Relaxed structures from a DFT study of the reaction O-H* + MoO2Cl2 → O-MoO2Cl* + HCl (first ligand exchange) on Si0.5Ge0.5(100), with OH on each dimer's Si and H on its Ge, on alternate sides of the row

They can include metastable forms and reference structures, such as a clean host or a free molecule. Learned potentials proposed many of the starting structures, and made any amorphous part.

A slab (Cl2Ge28H24MoO6Si28), relaxed in r2SCAN+rVV10 with the first 32 atoms held:
89
Lattice="11.0667 0 0 0 11.0667 0 0 0 27.5" pbc="T T F"
H 3.598 0.842 6.015
H 9.121 0.841 6.005
H 4.704 1.916 6.021
H 10.257 1.954 6.036
H 0.807 3.582 6.037
H 6.372 3.599 6.017
H 1.93 4.685 6.029
H 7.483 4.721 6.046
H 9.133 6.326 6.044
H 3.584 6.371 6
H 4.724 7.489 6.036
H 10.237 7.505 6.044
H 0.831 9.102 6.049
H 6.342 9.119 6.042
H 1.928 10.234 6.017
H 7.467 10.225 6.018
Ge 2.767 0 6.959
Ge 8.3 0 6.959
Si 0 2.767 6.959
Ge 5.533 2.767 6.959
Ge 2.767 5.533 6.959
Si 8.3 5.533 6.959
Si 0 8.3 6.959
Si 5.533 8.3 6.959
Si 1.383 1.383 8.343
Ge 6.917 1.383 8.343
Si 4.15 4.15 8.343
Ge 9.683 4.15 8.343
Si 1.383 6.917 8.343
Si 6.917 6.917 8.343
Ge 4.15 9.683 8.343
Ge 9.683 9.683 8.343
Si 2.723 2.811 9.677
Si 0.046 5.519 9.704
Ge 5.534 5.53 9.72
Ge 2.755 8.274 9.74
Si 8.257 8.305 9.69
Si 5.546 11.051 9.714
Ge 0.004 0.039 9.76
Ge 8.336 2.738 9.783
Ge 4.116 1.389 10.989
Ge 9.665 6.906 10.996
Si 1.365 4.138 11.133
Si 6.936 4.158 11.057
Si 1.4 9.692 11.06
Si 9.722 1.396 11.219
Ge 4.157 6.912 11.218
Ge 6.901 9.669 11.166
Ge 5.538 2.778 12.373
Si 8.277 5.54 12.358
Ge 11.061 8.32 12.386
Si 2.769 11.054 12.357
Si 0.043 2.764 12.566
Ge 2.726 5.492 12.627
Si 5.528 8.301 12.628
Ge 8.345 11.063 12.619
Si 1.457 1.294 13.812
Ge 9.633 4.215 13.846
Si 6.965 6.834 13.833
Si 4.075 9.757 13.833
Ge 6.843 1.429 13.926
Si 9.785 9.636 13.911
Ge 4.222 4.081 13.958
Ge 1.314 6.997 13.973
Si 5.022 0.417 15.099
Ge 3.289 2.146 15.113
Si 6.053 5.085 15.14
Si 10.476 6.082 15.076
Ge 8.759 7.819 15.085
Si 0.491 10.638 15.108
Ge 7.77 3.325 15.157
Ge 2.255 8.916 15.16
H 8.388 8.117 16.547
O 0.095 0.04 16.638
H 2.903 2.449 16.567
H 8.185 2.986 16.6
H 2.674 8.577 16.595
O 5.384 10.912 16.61
O 5.743 5.575 16.685
O 10.694 5.678 16.738
H 0.037 0.995 16.787
O 0.11 2.958 16.834
H 4.872 5.384 17.052
H 5.8 0.448 17.232
Cl 2.454 5.499 17.237
H 9.96 5.95 17.304
Mo 0.74 4.085 17.937
O 10.612 4.543 19.031
Cl 2.078 2.83 19.266

A slab (Cl2Ge28H24MoO6Si28), relaxed in r2SCAN+rVV10 with the first 32 atoms held:
89
Lattice="11.0667 0 0 0 11.0667 0 0 0 27.5" pbc="T T F"
H 3.598 0.842 6.015
H 9.121 0.841 6.005
H 4.704 1.916 6.021
H 10.257 1.954 6.036
H 0.807 3.582 6.037
H 6.372 3.599 6.017
H 1.93 4.685 6.029
H 7.483 4.721 6.046
H 9.133 6.326 6.044
H 3.584 6.371 6
H 4.724 7.489 6.036
H 10.237 7.505 6.044
H 0.831 9.102 6.049
H 6.342 9.119 6.042
H 1.928 10.234 6.017
H 7.467 10.225 6.018
Ge 2.767 0 6.959
Ge 8.3 0 6.959
Si 0 2.767 6.959
Ge 5.533 2.767 6.959
Ge 2.767 5.533 6.959
Si 8.3 5.533 6.959
Si 0 8.3 6.959
Si 5.533 8.3 6.959
Si 1.383 1.383 8.343
Ge 6.917 1.383 8.343
Si 4.15 4.15 8.343
Ge 9.683 4.15 8.343
Si 1.383 6.917 8.343
Si 6.917 6.917 8.343
Ge 4.15 9.683 8.343
Ge 9.683 9.683 8.343
Si 2.725 2.808 9.676
Si 0.048 5.518 9.702
Ge 5.535 5.529 9.719
Ge 2.757 8.273 9.741
Si 8.255 8.308 9.688
Si 5.547 11.053 9.717
Ge 0.003 0.04 9.759
Ge 8.333 2.737 9.786
Ge 4.118 1.392 10.996
Ge 9.664 6.909 10.988
Si 1.369 4.137 11.13
Si 6.929 4.156 11.06
Si 1.4 9.695 11.057
Si 9.718 1.39 11.222
Ge 4.164 6.91 11.219
Ge 6.903 9.671 11.169
Si 8.271 5.548 12.348
Ge 5.533 2.783 12.39
Ge 11.053 8.328 12.375
Si 2.772 11.049 12.358
Si 0.043 2.76 12.559
Ge 2.733 5.488 12.619
Si 5.535 8.302 12.634
Ge 8.343 11.059 12.634
Si 1.452 1.287 13.808
Ge 9.628 4.221 13.818
Si 6.984 6.843 13.839
Si 4.078 9.755 13.838
Ge 6.837 1.428 13.943
Ge 1.323 7.004 13.94
Si 9.777 9.617 13.923
Ge 4.216 4.092 13.985
Si 5.01 0.417 15.116
Ge 3.271 2.149 15.123
Si 6.056 5.113 15.148
Si 10.518 6.059 15.052
Ge 8.784 7.79 15.123
Si 0.487 10.621 15.097
Ge 7.769 3.338 15.15
Ge 2.26 8.904 15.154
O 2.44 5.41 16.158
O 11.047 0.026 16.6
H 2.828 2.442 16.569
H 8.228 3.006 16.588
O 10.903 5.524 16.65
H 8.392 8.114 16.569
H 2.667 8.536 16.585
O 5.358 10.909 16.627
O 5.768 5.701 16.657
H 0.544 0.631 17.094
H 10.233 4.951 17.051
H 5.822 0.422 17.236
H 5.176 5.22 17.25
Mo 1.788 5.152 17.704
Cl 0.448 3.337 18.374
O 1.581 6.635 18.456
Cl 3.631 4.325 18.804

A slab (Cl2Ge28H24MoO6Si28), relaxed in r2SCAN+rVV10 with the first 32 atoms held:
89
Lattice="11.0667 0 0 0 11.0667 0 0 0 27.5" pbc="T T F"
H 3.598 0.842 6.015
H 9.121 0.841 6.005
H 4.704 1.916 6.021
H 10.257 1.954 6.036
H 0.807 3.582 6.037
H 6.372 3.599 6.017
H 1.93 4.685 6.029
H 7.483 4.721 6.046
H 9.133 6.326 6.044
H 3.584 6.371 6
H 4.724 7.489 6.036
H 10.237 7.505 6.044
H 0.831 9.102 6.049
H 6.342 9.119 6.042
H 1.928 10.234 6.017
H 7.467 10.225 6.018
Ge 2.767 0 6.959
Ge 8.3 0 6.959
Si 0 2.767 6.959
Ge 5.533 2.767 6.959
Ge 2.767 5.533 6.959
Si 8.3 5.533 6.959
Si 0 8.3 6.959
Si 5.533 8.3 6.959
Si 1.383 1.383 8.343
Ge 6.917 1.383 8.343
Si 4.15 4.15 8.343
Ge 9.683 4.15 8.343
Si 1.383 6.917 8.343
Si 6.917 6.917 8.343
Ge 4.15 9.683 8.343
Ge 9.683 9.683 8.343
Si 2.722 2.807 9.674
Si 0.048 5.514 9.703
Ge 5.538 5.53 9.722
Ge 2.757 8.276 9.742
Si 8.256 8.302 9.686
Si 5.544 11.051 9.716
Ge 0.002 0.045 9.76
Ge 8.335 2.741 9.787
Ge 4.108 1.387 10.991
Ge 9.66 6.899 10.988
Si 1.365 4.127 11.133
Si 6.937 4.16 11.066
Si 1.404 9.703 11.057
Si 9.721 1.402 11.225
Ge 4.166 6.915 11.218
Ge 6.902 9.664 11.161
Ge 5.528 2.779 12.369
Si 8.28 5.544 12.371
Ge 11.048 8.333 12.357
Si 2.764 11.058 12.375
Si 0.045 2.763 12.584
Ge 2.734 5.482 12.609
Si 5.538 8.301 12.637
Ge 8.343 11.057 12.61
Si 1.454 1.294 13.848
Si 4.079 9.756 13.841
Ge 6.826 1.411 13.907
Ge 9.639 4.226 13.866
Si 6.978 6.838 13.854
Ge 1.307 6.998 13.912
Si 9.781 9.629 13.899
Ge 4.22 4.08 13.964
Si 5.01 0.424 15.115
Ge 7.756 3.301 15.123
Si 6.052 5.074 15.142
Si 10.494 6.113 15.076
Ge 8.766 7.834 15.115
Ge 2.258 8.883 15.136
Si 0.495 10.599 15.11
Ge 3.279 2.165 15.151
H 8.389 8.208 16.549
H 2.883 2.502 16.596
H 8.16 2.897 16.556
H 2.655 8.509 16.57
O 5.388 10.918 16.62
O 5.604 5.476 16.678
O 10.938 5.755 16.71
O 0.12 10.941 16.677
H 0.791 5.471 16.798
H 11.036 0.79 16.939
H 6.343 5.725 17.249
H 5.779 0.461 17.252
O 8.435 5.551 17.421
Cl 0.096 3.051 17.605
Mo 9.668 4.752 18.282
O 10.324 5.812 19.397
Cl 8.477 3.323 19.579

A slab (Cl2Ge28H24MoO6Si28), relaxed in r2SCAN+rVV10 with the first 32 atoms held:
89
Lattice="11.0667 0 0 0 11.0667 0 0 0 27.5" pbc="T T F"
H 3.598 0.842 6.015
H 9.121 0.841 6.006
H 4.704 1.916 6.021
H 10.257 1.954 6.036
H 0.807 3.582 6.037
H 6.372 3.599 6.017
H 1.93 4.685 6.029
H 7.483 4.721 6.046
H 9.133 6.326 6.044
H 3.584 6.371 6
H 4.724 7.488 6.036
H 10.237 7.505 6.044
H 0.831 9.102 6.049
H 6.342 9.119 6.042
H 1.928 10.234 6.017
H 7.467 10.225 6.018
Ge 2.767 0 6.959
Ge 8.3 0 6.959
Si 0 2.767 6.959
Ge 5.533 2.767 6.959
Ge 2.767 5.533 6.959
Si 8.3 5.533 6.959
Si 0 8.3 6.959
Si 5.533 8.3 6.959
Si 1.383 1.383 8.343
Ge 6.917 1.383 8.343
Si 4.15 4.15 8.343
Ge 9.683 4.15 8.343
Si 1.383 6.917 8.343
Si 6.917 6.917 8.343
Ge 4.15 9.683 8.343
Ge 9.683 9.683 8.343
Si 2.723 2.81 9.677
Si 0.047 5.518 9.705
Ge 5.534 5.529 9.72
Ge 2.754 8.273 9.74
Si 8.257 8.305 9.69
Si 5.546 11.051 9.715
Ge 0.004 0.04 9.76
Ge 8.335 2.738 9.784
Ge 4.117 1.389 10.991
Ge 9.665 6.907 10.995
Si 1.366 4.137 11.135
Si 6.935 4.157 11.058
Si 1.401 9.694 11.059
Si 9.725 1.4 11.219
Ge 4.153 6.907 11.217
Ge 6.902 9.669 11.165
Ge 5.538 2.779 12.377
Si 8.279 5.538 12.357
Ge 11.06 8.323 12.384
Si 2.771 11.052 12.357
Ge 8.347 0 12.615
Si 0.045 2.766 12.573
Ge 2.722 5.488 12.633
Si 5.524 8.298 12.621
Si 1.462 1.293 13.815
Si 6.964 6.836 13.824
Si 4.076 9.75 13.83
Ge 6.847 1.428 13.926
Ge 9.635 4.222 13.852
Si 9.785 9.643 13.906
Ge 4.221 4.079 13.97
Ge 1.305 6.995 13.972
Si 5.03 0.406 15.095
Ge 3.299 2.131 15.12
Si 6.059 5.093 15.136
Si 10.46 6.099 15.083
Ge 8.749 7.832 15.072
Si 0.496 10.634 15.107
Ge 7.771 3.326 15.156
Ge 2.256 8.909 15.156
H 8.378 8.128 16.536
O 0.099 0.044 16.634
H 2.929 2.399 16.587
H 8.182 2.989 16.603
H 2.674 8.566 16.592
O 5.384 10.906 16.609
O 0.177 2.963 16.735
O 5.755 5.63 16.67
O 10.656 5.721 16.747
H 0.125 1 16.788
H 4.977 5.285 17.12
Cl 2.453 5.378 17.145
H 5.794 0.446 17.23
H 9.954 6.077 17.307
Mo 0.745 4.04 17.912
O 1.638 3.084 18.96
Cl 10.162 4.64 19.383

A slab (ClGe28H23MoO6Si28), relaxed in r2SCAN+rVV10 with the first 32 atoms held:
87
Lattice="11.0667 0 0 0 11.0667 0 0 0 27.5" pbc="T T F"
H 3.598 0.842 6.015
H 9.121 0.841 6.005
H 4.704 1.916 6.021
H 10.257 1.954 6.036
H 0.807 3.582 6.037
H 6.372 3.599 6.017
H 1.93 4.685 6.029
H 7.483 4.721 6.046
H 9.133 6.326 6.044
H 3.584 6.371 6
H 4.724 7.489 6.036
H 10.237 7.505 6.044
H 0.831 9.102 6.049
H 6.342 9.119 6.042
H 1.928 10.234 6.017
H 7.467 10.225 6.018
Ge 2.767 0 6.959
Ge 8.3 0 6.959
Si 0 2.767 6.959
Ge 5.533 2.767 6.959
Ge 2.767 5.533 6.959
Si 8.3 5.533 6.959
Si 0 8.3 6.959
Si 5.533 8.3 6.959
Si 1.383 1.383 8.343
Ge 6.917 1.383 8.343
Si 4.15 4.15 8.343
Ge 9.683 4.15 8.343
Si 1.383 6.917 8.343
Si 6.917 6.917 8.343
Ge 4.15 9.683 8.343
Ge 9.683 9.683 8.343
Si 2.723 2.807 9.675
Si 0.044 5.518 9.704
Ge 5.54 5.528 9.72
Ge 2.757 8.274 9.741
Si 8.254 8.306 9.69
Si 5.547 11.049 9.715
Ge 0.001 0.044 9.758
Ge 8.335 2.739 9.787
Ge 4.117 1.385 10.989
Ge 9.656 6.904 10.994
Si 1.362 4.131 11.127
Si 6.937 4.158 11.065
Si 1.4 9.701 11.052
Si 9.717 1.395 11.225
Ge 4.171 6.915 11.215
Ge 6.904 9.671 11.171
Ge 5.535 2.774 12.373
Si 8.271 5.546 12.374
Ge 11.046 8.339 12.363
Si 2.772 11.049 12.36
Si 0.039 2.763 12.572
Ge 2.735 5.485 12.598
Si 5.54 8.3 12.639
Ge 8.341 11.065 12.635
Si 1.454 1.287 13.812
Si 4.082 9.755 13.838
Ge 6.836 1.438 13.941
Ge 4.216 4.081 13.947
Ge 9.625 4.216 13.857
Si 6.972 6.836 13.865
Ge 1.317 7.003 13.899
Si 9.771 9.617 13.922
Si 5.009 0.426 15.111
Ge 3.272 2.159 15.121
Si 10.526 6.079 15.064
Ge 8.781 7.796 15.129
Ge 2.256 8.891 15.135
Si 0.487 10.614 15.09
Ge 7.756 3.339 15.179
Si 6.022 5.089 15.159
O 11.062 0.006 16.603
H 2.855 2.463 16.57
H 8.182 2.981 16.615
O 10.98 5.645 16.627
H 8.406 8.131 16.576
H 2.648 8.516 16.573
O 5.357 10.93 16.628
O 5.622 5.515 16.695
H 4.675 5.524 16.905
O 2.759 5.297 17.024
H 0.572 0.595 17.099
H 5.844 0.442 17.22
Mo 1.255 5.242 17.82
Cl 0.896 3.179 18.693
O 1.275 6.382 19.053

A slab (ClGe28H23MoO6Si28), relaxed in r2SCAN+rVV10 with the first 32 atoms held:
87
Lattice="11.0667 0 0 0 11.0667 0 0 0 27.5" pbc="T T F"
H 3.598 0.842 6.015
H 9.121 0.841 6.006
H 4.704 1.916 6.021
H 10.257 1.954 6.036
H 0.807 3.582 6.037
H 6.372 3.599 6.017
H 1.93 4.685 6.029
H 7.483 4.721 6.046
H 9.133 6.326 6.044
H 3.584 6.371 6
H 4.724 7.488 6.036
H 10.237 7.505 6.044
H 0.831 9.102 6.049
H 6.342 9.119 6.042
H 1.928 10.234 6.017
H 7.467 10.225 6.018
Ge 2.767 0 6.959
Ge 8.3 0 6.959
Si 0 2.767 6.959
Ge 5.533 2.767 6.959
Ge 2.767 5.533 6.959
Si 8.3 5.533 6.959
Si 0 8.3 6.959
Si 5.533 8.3 6.959
Si 1.383 1.383 8.343
Ge 6.917 1.383 8.343
Si 4.15 4.15 8.343
Ge 9.683 4.15 8.343
Si 1.383 6.917 8.343
Si 6.917 6.917 8.343
Ge 4.15 9.683 8.343
Ge 9.683 9.683 8.343
Si 2.724 2.807 9.676
Si 0.047 5.515 9.703
Ge 5.536 5.53 9.719
Ge 2.755 8.276 9.742
Si 8.255 8.307 9.689
Si 5.545 11.052 9.715
Ge 0.002 0.04 9.759
Ge 8.336 2.737 9.786
Ge 4.113 1.386 10.993
Ge 9.662 6.905 10.988
Si 1.365 4.13 11.131
Si 6.933 4.157 11.058
Si 1.401 9.7 11.061
Si 9.721 1.393 11.223
Ge 4.165 6.916 11.217
Ge 6.903 9.673 11.167
Ge 5.536 2.776 12.374
Si 8.274 5.544 12.354
Ge 11.05 8.329 12.37
Si 2.765 11.058 12.371
Si 0.046 2.755 12.572
Ge 2.733 5.486 12.61
Si 5.533 8.31 12.631
Ge 8.344 11.062 12.629
Si 1.453 1.29 13.839
Ge 9.63 4.215 13.832
Si 6.976 6.844 13.834
Si 4.078 9.761 13.842
Ge 6.838 1.432 13.934
Ge 1.317 6.999 13.925
Si 9.782 9.625 13.916
Ge 4.216 4.075 13.955
Si 5.014 0.428 15.117
Ge 3.275 2.162 15.147
Si 6.037 5.094 15.121
Si 10.508 6.069 15.062
Ge 8.781 7.8 15.104
Ge 2.258 8.891 15.148
Si 0.493 10.61 15.12
Ge 7.764 3.34 15.153
H 2.882 2.501 16.592
H 8.175 3.006 16.6
O 5.544 5.521 16.643
O 10.869 5.598 16.637
H 8.388 8.119 16.555
H 2.669 8.516 16.578
O 5.392 10.914 16.621
O 0.098 11.024 16.66
H 0.051 0.909 16.853
O 0.1 2.745 16.962
H 5.821 0.448 17.237
H 6.131 6.074 17.165
Mo 0.109 4.217 17.817
Cl 2.102 4.496 18.831
O 9.947 4.167 18.965

A slab (ClGe28H23MoO6Si28), relaxed in r2SCAN+rVV10 with the first 32 atoms held:
87
Lattice="11.0667 0 0 0 11.0667 0 0 0 27.5" pbc="T T F"
H 3.598 0.842 6.015
H 9.121 0.841 6.005
H 4.704 1.916 6.021
H 10.257 1.954 6.036
H 0.807 3.582 6.037
H 6.372 3.599 6.016
H 1.93 4.685 6.029
H 7.483 4.721 6.046
H 9.133 6.326 6.044
H 3.584 6.371 6
H 4.724 7.489 6.036
H 10.237 7.505 6.044
H 0.831 9.102 6.049
H 6.342 9.119 6.042
H 1.928 10.234 6.016
H 7.467 10.225 6.018
Ge 2.767 0 6.959
Ge 8.3 0 6.959
Si 0 2.767 6.959
Ge 5.533 2.767 6.959
Ge 2.767 5.533 6.959
Si 8.3 5.533 6.959
Si 0 8.3 6.959
Si 5.533 8.3 6.959
Si 1.383 1.383 8.343
Ge 6.917 1.383 8.343
Si 4.15 4.15 8.343
Ge 9.683 4.15 8.343
Si 1.383 6.917 8.343
Si 6.917 6.917 8.343
Ge 4.15 9.683 8.343
Ge 9.683 9.683 8.343
Si 2.723 2.808 9.676
Si 0.041 5.521 9.706
Ge 5.538 5.529 9.718
Ge 2.757 8.274 9.741
Si 8.255 8.306 9.691
Si 5.548 11.047 9.714
Ge 0.003 0.042 9.757
Ge 8.337 2.738 9.786
Ge 4.116 1.382 10.985
Ge 9.656 6.908 11.002
Si 1.36 4.135 11.128
Si 6.937 4.159 11.059
Si 1.4 9.699 11.054
Si 9.723 1.394 11.223
Ge 4.168 6.912 11.215
Ge 6.904 9.669 11.173
Ge 5.541 2.77 12.362
Si 8.264 5.546 12.374
Ge 11.049 8.34 12.375
Si 2.771 11.05 12.358
Si 0.041 2.764 12.572
Ge 2.729 5.487 12.604
Si 5.536 8.297 12.638
Ge 8.35 11.062 12.631
Si 1.463 1.293 13.814
Si 4.078 9.75 13.833
Ge 6.847 1.435 13.928
Ge 4.215 4.067 13.932
Ge 9.621 4.217 13.852
Si 6.964 6.835 13.871
Ge 1.319 7.009 13.922
Si 9.783 9.63 13.932
Si 5.028 0.413 15.091
Ge 3.299 2.14 15.116
Si 10.506 6.086 15.055
Ge 8.772 7.81 15.126
Si 0.491 10.646 15.115
Ge 7.75 3.339 15.174
Si 6.004 5.082 15.151
Ge 2.252 8.907 15.151
O 0.064 0.076 16.627
H 2.937 2.423 16.578
H 8.179 2.98 16.61
O 10.912 5.636 16.633
H 8.403 8.13 16.58
H 2.666 8.525 16.58
O 5.387 10.916 16.607
O 5.562 5.519 16.678
H 0.318 0.971 16.894
H 4.646 5.345 16.931
H 5.876 0.431 17.194
O 0.611 2.968 17.342
O 2.548 4.905 17.262
Mo 0.932 4.6 17.682
Cl 0.603 5.02 19.871
